Relaxed structures from a DFT study of rutile TiO2 with 1 Ge for Ti in 8 formula units; (101) film clamped to the lattice of IrO2

They can include metastable forms, forms that only their symmetry keeps from distorting, and reference structures, such as a clean host or a free molecule. Many lattices were held, and may come from another functional. Learned potentials proposed many of the starting structures, and made any amorphous part.

A crystal, started in the rutile structure (GeTi7O16), relaxed in r2SCAN+rVV10 while clamped as a (101) film:
{"group": "P-1", "cell": {"a": 6.419, "b": 6.441, "c": 7.405, "alpha": 114.91, "beta": 114.78, "gamma": 91.82}, "sites": [["Ge", "1d", 0.5, 0, 0], ["O", "2i", 0.0547, 0.2423, 0.5006], ["O", "2i", 0.1189, 0.4324, 0.2531], ["O", "2i", 0.1332, 0.8222, 0.2506], ["O", "2i", 0.1995, 0.0069, 0.9999], ["O", "2i", 0.3029, 0.4918, 0.0001], ["O", "2i", 0.372, 0.6865, 0.759], ["O", "2i", 0.3874, 0.0734, 0.7594], ["O", "2i", 0.4459, 0.2573, 0.5005], ["Ti", "1c", 0, 0.5, 0], ["Ti", "2i", 0.1247, 0.1336, 0.2499], ["Ti", "2i", 0.251, 0.7642, 0.5006], ["Ti", "2i", 0.3757, 0.3852, 0.7517]]}

A crystal, started in the rutile structure (GeTi7O16), relaxed in LDA while clamped as a (101) film:
{"group": "P-1", "cell": {"a": 6.379, "b": 6.392, "c": 7.338, "alpha": 114.93, "beta": 114.81, "gamma": 91.91}, "sites": [["Ge", "1d", 0.5, 0, 0], ["O", "2i", 0.0543, 0.2411, 0.5003], ["O", "2i", 0.1183, 0.4325, 0.2535], ["O", "2i", 0.1338, 0.8223, 0.2502], ["O", "2i", 0.1994, 0.0077, 0.9999], ["O", "2i", 0.3027, 0.491, 0.0001], ["O", "2i", 0.3708, 0.6853, 0.7578], ["O", "2i", 0.3879, 0.0741, 0.759], ["O", "2i", 0.446, 0.2576, 0.5002], ["Ti", "1c", 0, 0.5, 0], ["Ti", "2i", 0.125, 0.1322, 0.2502], ["Ti", "2i", 0.2504, 0.7616, 0.4997], ["Ti", "2i", 0.3756, 0.3831, 0.7514]]}

A crystal, started in the rutile structure (GeTi7O16), loosely relaxed in PBEsol while clamped as a (101) film:
{"group": "P-1", "cell": {"a": 6.419, "b": 6.448, "c": 7.39, "alpha": 115.0, "beta": 114.67, "gamma": 91.91}, "sites": [["Ge", "1d", 0.5, 0, 0], ["O", "2i", 0.0548, 0.2436, 0.5009], ["O", "2i", 0.1165, 0.4273, 0.2493], ["O", "2i", 0.1346, 0.8202, 0.2537], ["O", "2i", 0.1987, 0.0072, 0.9998], ["O", "2i", 0.3032, 0.4917, 0.0003], ["O", "2i", 0.3715, 0.6855, 0.7589], ["O", "2i", 0.3866, 0.0721, 0.7579], ["O", "2i", 0.4455, 0.2585, 0.5], ["Ti", "1c", 0, 0.5, 0], ["Ti", "2i", 0.1253, 0.1137, 0.2503], ["Ti", "2i", 0.2491, 0.7314, 0.4996], ["Ti", "2i", 0.3758, 0.3636, 0.7516]]}

A crystal, started in the rutile structure (1 Ge, 16 O and 7 Ti atoms), loosely relaxed in PBEsol while clamped as a (101) film:
24
Lattice="4.6301 4.4789 -0.2173 4.6081 -4.4659 -0.2136 -4.9097 0.0052 -5.666" pbc="T T T"
Ti 4.331 0.025 -6.082
O 2.877 -1.315 -6.02
Ti -0.25 0.04 -5.881
O -3.467 1.329 -5.701
O 3.529 0.916 -4.571
Ti 2.144 -2.174 -4.514
Ti 2.152 2.303 -4.508
O 0.641 -0.907 -4.445
O -1.09 0.908 -4.361
O 0.651 3.566 -4.444
Ti 4.516 0.04 -3.136
O 3.034 3.152 -3.079
O 3.014 -1.332 -3.03
O 1.296 1.33 -3.021
O 1.293 -3.136 -2.946
Ti -0.137 0.007 -2.931
O 5.406 -0.919 -1.718
O 3.65 -3.546 -1.631
Ge 2.228 -2.234 -1.567
O 3.668 0.916 -1.633
Ti 2.201 2.186 -1.566
O 0.807 -0.92 -1.503
O 6.063 1.337 -0.324
O 3.155 -1.338 -0.185
